Relaxed structures: Fm-3m Ag(110) on C2/m NbAs2(20-1)

10 cells of Ag(110) on 5 of NbAs2(20-1), with [1-1-1] along [112]; the film is strained by +1.4% and −2.3% in the plane and +1.0% along its normal. The learned potential PET-MAD placed the film on the substrate, for up to three pairs of terminations. DFT then relaxed up to 6 Å on each side of the interface, with the rest of the substrate held and the rest of the film rigid, and the same atoms of each slab alone.

The interface (Ag80As60Nb30), relaxed in r2SCAN+rVV10:
170
Lattice="1.7023 6.8586 0 -15.3202 6.8586 0 0 0 38.4" pbc="T T F"
As -13.615 6.186 7.173
As -10.21 6.186 7.173
As -6.806 6.186 7.173
As -3.401 6.186 7.173
As 0.003 6.186 7.173
As -3.4 2.375 7.369
As 0.004 2.375 7.369
As -11.912 9.233 7.369
As -8.507 9.233 7.369
As -5.103 9.233 7.369
Nb -8.511 4.292 7.968
Nb -5.107 4.292 7.968
Nb -1.702 4.292 7.968
Nb -13.618 11.15 7.968
Nb -10.213 11.15 7.968
Nb 0.001 0.276 9.057
Nb -11.915 7.135 9.057
Nb -8.51 7.135 9.057
Nb -5.106 7.135 9.057
Nb -1.701 7.135 9.057
As -1.702 2.243 9.63
As -13.618 9.101 9.63
As -10.214 9.101 9.63
As -6.809 9.101 9.63
As -3.405 9.101 9.63
As -10.211 5.135 9.879
As -6.807 5.135 9.879
As -3.402 5.135 9.879
As 0.002 5.135 9.879
As -11.914 11.994 9.879
As -11.916 6.85 11.761
As -8.511 6.85 11.761
As -5.107 6.85 11.761
As -1.702 6.85 11.761
As -13.618 13.709 11.761
As -5.107 2.916 11.983
As -1.702 2.916 11.983
As -13.618 9.774 11.983
As -10.213 9.774 11.983
As -6.809 9.774 11.983
Nb -10.213 4.875 12.582
Nb -6.809 4.875 12.582
Nb -3.405 4.875 12.582
Nb 0 4.875 12.582
Nb -11.916 11.734 12.582
Nb -1.702 0.846 13.682
Nb -13.618 7.705 13.682
Nb -10.213 7.705 13.682
Nb -6.809 7.705 13.682
Nb -3.405 7.705 13.682
As -3.405 2.806 14.282
As 0 2.806 14.282
As -11.916 9.665 14.282
As -8.511 9.665 14.282
As -5.107 9.665 14.282
As -11.919 5.737 14.503
As -8.514 5.739 14.519
As -5.11 5.738 14.512
As -1.705 5.732 14.489
As -13.621 12.594 14.498
As -13.627 7.439 16.389
As -10.203 7.428 16.409
As -6.817 7.429 16.419
As -3.404 7.447 16.389
As 0.004 7.441 16.379
As -3.415 3.498 16.646
As 0 3.5 16.616
As -11.92 10.359 16.615
As -6.833 3.504 16.666
As -8.514 10.373 16.666
Nb -11.928 5.478 17.229
Nb -1.698 5.459 17.189
Nb -13.612 12.305 17.216
Nb -5.115 5.447 17.253
Nb -8.514 5.46 17.277
Nb -0.01 1.421 18.277
Nb -11.941 8.286 18.278
Nb -8.519 8.305 18.311
Nb -5.084 8.301 18.291
Nb -1.68 8.292 18.289
As -1.647 3.349 18.912
As -10.258 10.206 18.891
As -3.39 6.378 19.035
As -13.625 10.178 18.967
As -5.063 3.312 19.086
As -0.015 6.316 19.076
As -13.661 6.384 19.14
As -6.807 10.197 19.101
As -10.22 6.433 19.19
As -6.791 6.412 19.182
Ag -7.37 4.696 21.148
Ag 1.134 4.8 21.115
Ag -1.591 0.744 21.246
Ag -2.785 3.363 21.181
Ag -12.043 6.089 21.174
Ag -8.413 7.469 21.19
Ag -13.147 8.849 21.169
Ag -4.578 8.85 21.177
Ag -9.233 10.175 21.182
Ag -3.645 6.094 21.449
Ag -11.748 10.922 22.527
Ag -0.219 2.73 22.565
Ag -9.738 5.416 22.623
Ag -1.209 5.42 22.6
Ag -14.484 6.804 22.556
Ag -6.053 6.793 22.599
Ag -10.771 8.192 22.579
Ag -6.97 9.522 22.603
Ag -5.042 4.039 22.691
Ag -2.25 8.171 22.692
Ag -2.588 3.388 24.046
Ag -12.128 6.117 24.041
Ag -13.149 8.867 24.021
Ag -9.398 10.23 24.038
Ag -14.136 11.607 24.01
Ag -7.394 4.748 24.057
Ag -3.628 6.1 24.147
Ag -8.4 7.505 24.053
Ag 0.171 7.498 24.056
Ag -4.661 8.816 24.065
Ag -0.203 2.702 25.496
Ag -4.994 4.033 25.528
Ag -9.757 5.442 25.51
Ag -1.203 5.429 25.496
Ag -14.498 6.8 25.502
Ag -6.025 6.793 25.515
Ag -10.776 8.181 25.495
Ag -2.241 8.177 25.526
Ag -7.028 9.551 25.513
Ag -11.786 10.915 25.483
Ag -2.595 3.373 26.938
Ag -7.362 4.745 26.938
Ag 1.15 4.744 26.938
Ag -12.128 6.116 26.938
Ag -3.617 6.116 26.938
Ag -8.383 7.488 26.938
Ag 0.128 7.488 26.938
Ag -13.149 8.86 26.938
Ag -4.638 8.86 26.938
Ag -9.405 10.231 26.938
Ag -0.215 2.687 28.379
Ag -4.981 4.059 28.379
Ag -9.747 5.431 28.379
Ag -1.236 5.431 28.379
Ag -14.514 6.803 28.379
Ag -6.002 6.803 28.379
Ag -10.768 8.174 28.379
Ag -2.257 8.174 28.379
Ag -7.024 9.546 28.379
Ag -11.79 10.918 28.379
Ag -2.598 3.371 29.877
Ag -7.365 4.743 29.877
Ag 1.147 4.743 29.877
Ag -12.131 6.115 29.877
Ag -3.62 6.115 29.877
Ag -8.386 7.487 29.877
Ag 0.125 7.487 29.877
Ag -13.152 8.858 29.877
Ag -4.641 8.858 29.877
Ag -9.407 10.23 29.877
Ag -0.218 2.686 31.226
Ag -4.984 4.058 31.226
Ag -9.751 5.429 31.226
Ag -1.24 5.429 31.226
Ag -14.517 6.801 31.226
Ag -6.006 6.801 31.226
Ag -10.772 8.173 31.226
Ag -2.261 8.173 31.226
Ag -7.027 9.545 31.226
Ag -11.793 10.916 31.226

The strained slab of Fm-3m Ag(110) alone (Ag80), relaxed in r2SCAN+rVV10:
80
Lattice="1.7023 6.8586 0 -15.3202 6.8586 0 0 0 24" pbc="T T F"
Ag -2.602 3.375 6.964
Ag -7.369 4.747 6.964
Ag 1.143 4.747 6.964
Ag -12.135 6.119 6.964
Ag -3.624 6.119 6.964
Ag -8.39 7.49 6.964
Ag 0.121 7.49 6.964
Ag -13.156 8.862 6.964
Ag -4.645 8.862 6.964
Ag -9.411 10.234 6.964
Ag -0.219 2.689 8.327
Ag -4.985 4.061 8.327
Ag -9.751 5.432 8.327
Ag -1.24 5.432 8.327
Ag -14.518 6.804 8.327
Ag -6.006 6.804 8.327
Ag -10.773 8.176 8.327
Ag -2.261 8.176 8.327
Ag -7.028 9.548 8.327
Ag -11.794 10.919 8.327
Ag -2.601 3.374 9.841
Ag -7.367 4.746 9.841
Ag 1.144 4.746 9.841
Ag -12.134 6.118 9.841
Ag -3.623 6.118 9.841
Ag -8.389 7.49 9.841
Ag 0.123 7.49 9.841
Ag -13.155 8.861 9.841
Ag -4.644 8.861 9.841
Ag -9.41 10.233 9.841
Ag -0.217 2.688 11.268
Ag -4.984 4.06 11.268
Ag -9.75 5.432 11.268
Ag -1.239 5.432 11.268
Ag -14.516 6.803 11.268
Ag -6.005 6.803 11.268
Ag -10.771 8.175 11.268
Ag -2.26 8.175 11.268
Ag -7.026 9.547 11.268
Ag -11.793 10.918 11.268
Ag -2.6 3.374 12.732
Ag -7.366 4.745 12.732
Ag 1.145 4.745 12.732
Ag -12.132 6.117 12.732
Ag -3.621 6.117 12.732
Ag -8.387 7.489 12.732
Ag 0.124 7.489 12.732
Ag -13.154 8.861 12.732
Ag -4.642 8.861 12.732
Ag -9.409 10.232 12.732
Ag -0.219 2.688 14.173
Ag -4.985 4.06 14.173
Ag -9.751 5.432 14.173
Ag -1.24 5.432 14.173
Ag -14.518 6.803 14.173
Ag -6.006 6.803 14.173
Ag -10.773 8.175 14.173
Ag -2.261 8.175 14.173
Ag -7.028 9.547 14.173
Ag -11.794 10.918 14.173
Ag -2.603 3.372 15.672
Ag -7.369 4.744 15.672
Ag 1.142 4.744 15.672
Ag -12.135 6.116 15.672
Ag -3.624 6.116 15.672
Ag -8.39 7.487 15.672
Ag 0.121 7.487 15.672
Ag -13.156 8.859 15.672
Ag -4.645 8.859 15.672
Ag -9.412 10.231 15.672
Ag -0.222 2.687 17.02
Ag -4.989 4.059 17.02
Ag -9.755 5.43 17.02
Ag -1.244 5.43 17.02
Ag -14.521 6.802 17.02
Ag -6.01 6.802 17.02
Ag -10.776 8.174 17.02
Ag -2.265 8.174 17.02
Ag -7.031 9.545 17.02
Ag -11.798 10.917 17.02
